Relaxed structures: P63/mmc MoS2(0001) on P63/mmc InSe(0001)

7 cells of MoS2(0001) on 4 of InSe(0001), with [1-540] along [11-20]; the film is strained by −4.2% and −4.2% in the plane and +2.5% along its normal. The learned potential PET-MAD placed the film on the substrate, for up to three pairs of terminations. DFT then relaxed up to 6 Å on each side of the interface, with the rest of the substrate held and the rest of the film rigid, and the same atoms of each slab alone.

The interface (24 In, 28 Mo, 56 S and 24 Se atoms), relaxed in r2SCAN+rVV10:
132
Lattice="8.0513 0 0 -4.0256 6.9726 0 0 0 61.44" pbc="T T F"
Se 0.006 2.33 6.937
Se 4.032 2.33 6.937
Se -2.006 5.816 6.937
Se 2.019 5.816 6.937
In 2.019 1.17 8.207
In 6.044 1.17 8.207
In 0.006 4.656 8.207
In 4.032 4.656 8.207
In 2.013 1.162 11.005
In 6.038 1.162 11.005
In 0 4.648 11.005
In 4.026 4.648 11.005
Se 0 2.324 12.272
Se 4.026 2.324 12.272
Se -2.013 5.81 12.272
Se 2.013 5.81 12.272
Se 2.013 1.162 15.401
Se 6.038 1.162 15.401
Se 0 4.648 15.401
Se 4.026 4.648 15.401
In 0 2.324 16.669
In 4.026 2.324 16.669
In -2.013 5.81 16.669
In 2.013 5.81 16.669
In 0 2.324 19.46
In 4.026 2.324 19.46
In -2.013 5.81 19.46
In 2.013 5.81 19.46
Se 2.013 1.162 20.728
Se 6.038 1.162 20.728
Se 0 4.648 20.728
Se 4.026 4.648 20.728
Se 0 2.324 23.857
Se 4.026 2.324 23.857
Se -2.013 5.81 23.857
Se 2.013 5.81 23.857
In 2.009 1.162 25.119
In 6.037 1.164 25.109
In -0.002 4.65 25.119
In 4.025 4.649 25.12
In 1.993 1.15 27.901
In 6.038 1.165 27.88
In 4.03 4.639 27.904
In 0 4.653 27.902
Se 4.02 2.301 29.145
Se 2.023 5.822 29.15
Se -0.013 2.326 29.162
Se -2.01 5.801 29.175
S 3.421 0.051 32.492
S 6.293 1.045 32.492
S 1.128 2.039 32.505
S 3.992 3.045 32.515
S -1.181 4.031 32.493
S 1.692 5.019 32.512
S 4.561 6.023 32.498
Mo -0.033 0.713 34.096
Mo 2.846 1.708 34.103
Mo 5.719 2.705 34.098
Mo 0.541 3.698 34.103
Mo 3.416 4.699 34.109
Mo -1.759 5.694 34.091
Mo 1.117 6.688 34.096
S 3.42 0.044 35.696
S 6.295 1.043 35.696
S 1.119 2.037 35.702
S 3.997 3.035 35.706
S -1.185 4.034 35.697
S 1.689 5.029 35.705
S -3.478 6.028 35.699
S -0.033 0.723 38.869
S 2.842 1.719 38.869
S 5.718 2.715 38.869
S 0.542 3.711 38.869
S 3.417 4.707 38.869
S -1.758 5.703 38.869
S 1.117 6.699 38.869
Mo 3.417 0.058 40.466
Mo 6.292 1.054 40.466
Mo 1.117 2.05 40.466
Mo 3.992 3.046 40.466
Mo -1.184 4.042 40.466
Mo 1.692 5.038 40.466
Mo -3.484 6.034 40.466
S -0.033 0.724 42.064
S 2.843 1.72 42.064
S 5.718 2.716 42.064
S 0.542 3.712 42.064
S 3.418 4.708 42.064
S -1.758 5.704 42.064
S 1.117 6.7 42.064
S 3.398 0.053 45.234
S 6.274 1.049 45.234
S 1.098 2.045 45.234
S 3.973 3.041 45.234
S -1.203 4.037 45.234
S 1.673 5.033 45.234
S 4.548 6.029 45.234
Mo -0.051 0.716 46.83
Mo 2.824 1.712 46.83
Mo 5.7 2.708 46.83
Mo 0.524 3.704 46.83
Mo 3.399 4.7 46.83
Mo -1.777 5.696 46.83
Mo 1.099 6.692 46.83
S 3.399 0.052 48.428
S 6.275 1.048 48.428
S 1.099 2.044 48.428
S 3.974 3.04 48.428
S -1.201 4.036 48.428
S 1.674 5.032 48.428
S 4.55 6.029 48.428
S -0.061 0.711 51.466
S 2.815 1.707 51.466
S 5.69 2.703 51.466
S 0.514 3.699 51.466
S 3.39 4.696 51.466
S -1.786 5.692 51.466
S 1.089 6.688 51.466
Mo 3.389 0.045 53.063
Mo 6.265 1.041 53.063
Mo 1.089 2.038 53.063
Mo 3.964 3.034 53.063
Mo -1.211 4.03 53.063
Mo 1.664 5.026 53.063
Mo 4.539 6.022 53.063
S -0.06 0.711 54.662
S 2.816 1.708 54.662
S 5.691 2.704 54.662
S 0.515 3.7 54.662
S 3.391 4.696 54.662
S -1.785 5.692 54.662
S 1.09 6.688 54.662

The strained slab of P63/mmc MoS2(0001) alone (28 Mo and 56 S atoms), relaxed in r2SCAN+rVV10:
84
Lattice="8.0513 0 0 -4.0256 6.9726 0 0 0 35.84" pbc="T T F"
S 3.42 0.049 6.868
S 6.295 1.045 6.868
S 1.12 2.041 6.868
S 3.995 3.037 6.868
S -1.181 4.033 6.868
S 1.695 5.029 6.868
S 4.57 6.025 6.868
Mo -0.032 0.713 8.467
Mo 2.844 1.709 8.467
Mo 5.719 2.705 8.467
Mo 0.543 3.702 8.467
Mo 3.419 4.698 8.467
Mo -1.757 5.694 8.467
Mo 1.118 6.69 8.467
S 3.42 0.049 10.068
S 6.296 1.045 10.068
S 1.119 2.041 10.068
S 3.995 3.037 10.068
S -1.181 4.033 10.068
S 1.695 5.029 10.068
S 4.57 6.025 10.068
S -0.037 0.705 13.14
S 2.838 1.701 13.14
S 5.713 2.697 13.14
S 0.538 3.693 13.14
S 3.413 4.689 13.14
S -1.763 5.685 13.14
S 1.113 6.681 13.14
Mo 3.413 0.04 14.737
Mo 6.288 1.036 14.737
Mo 1.112 2.032 14.737
Mo 3.988 3.028 14.737
Mo -1.188 4.025 14.737
Mo 1.687 5.021 14.737
Mo 4.563 6.017 14.737
S -0.037 0.706 16.335
S 2.838 1.702 16.335
S 5.714 2.698 16.335
S 0.538 3.694 16.335
S 3.413 4.69 16.335
S -1.762 5.686 16.335
S 1.113 6.682 16.335
S 3.394 0.035 19.505
S 6.269 1.031 19.505
S 1.093 2.027 19.505
S 3.969 3.023 19.505
S -1.207 4.019 19.505
S 1.669 5.015 19.505
S 4.544 6.011 19.505
Mo -0.056 0.698 21.101
Mo 2.82 1.694 21.101
Mo 5.695 2.69 21.101
Mo 0.52 3.686 21.101
Mo 3.395 4.683 21.101
Mo -1.781 5.679 21.101
Mo 1.095 6.675 21.101
S 3.395 0.034 22.698
S 6.271 1.03 22.698
S 1.095 2.026 22.698
S 3.97 3.022 22.698
S -1.206 4.019 22.698
S 1.67 5.015 22.698
S 4.545 6.011 22.698
S -0.065 0.693 25.737
S 2.81 1.69 25.737
S 5.686 2.686 25.737
S 0.51 3.682 25.737
S 3.386 4.678 25.737
S -1.79 5.674 25.737
S 1.085 6.67 25.737
Mo 3.385 0.028 27.334
Mo 6.261 1.024 27.334
Mo 1.085 2.02 27.334
Mo 3.96 3.016 27.334
Mo -1.216 4.012 27.334
Mo 1.66 5.008 27.334
Mo 4.535 6.004 27.334
S -0.064 0.694 28.933
S 2.811 1.69 28.933
S 5.687 2.686 28.933
S 0.511 3.682 28.933
S 3.386 4.678 28.933
S -1.789 5.674 28.933
S 1.086 6.67 28.933
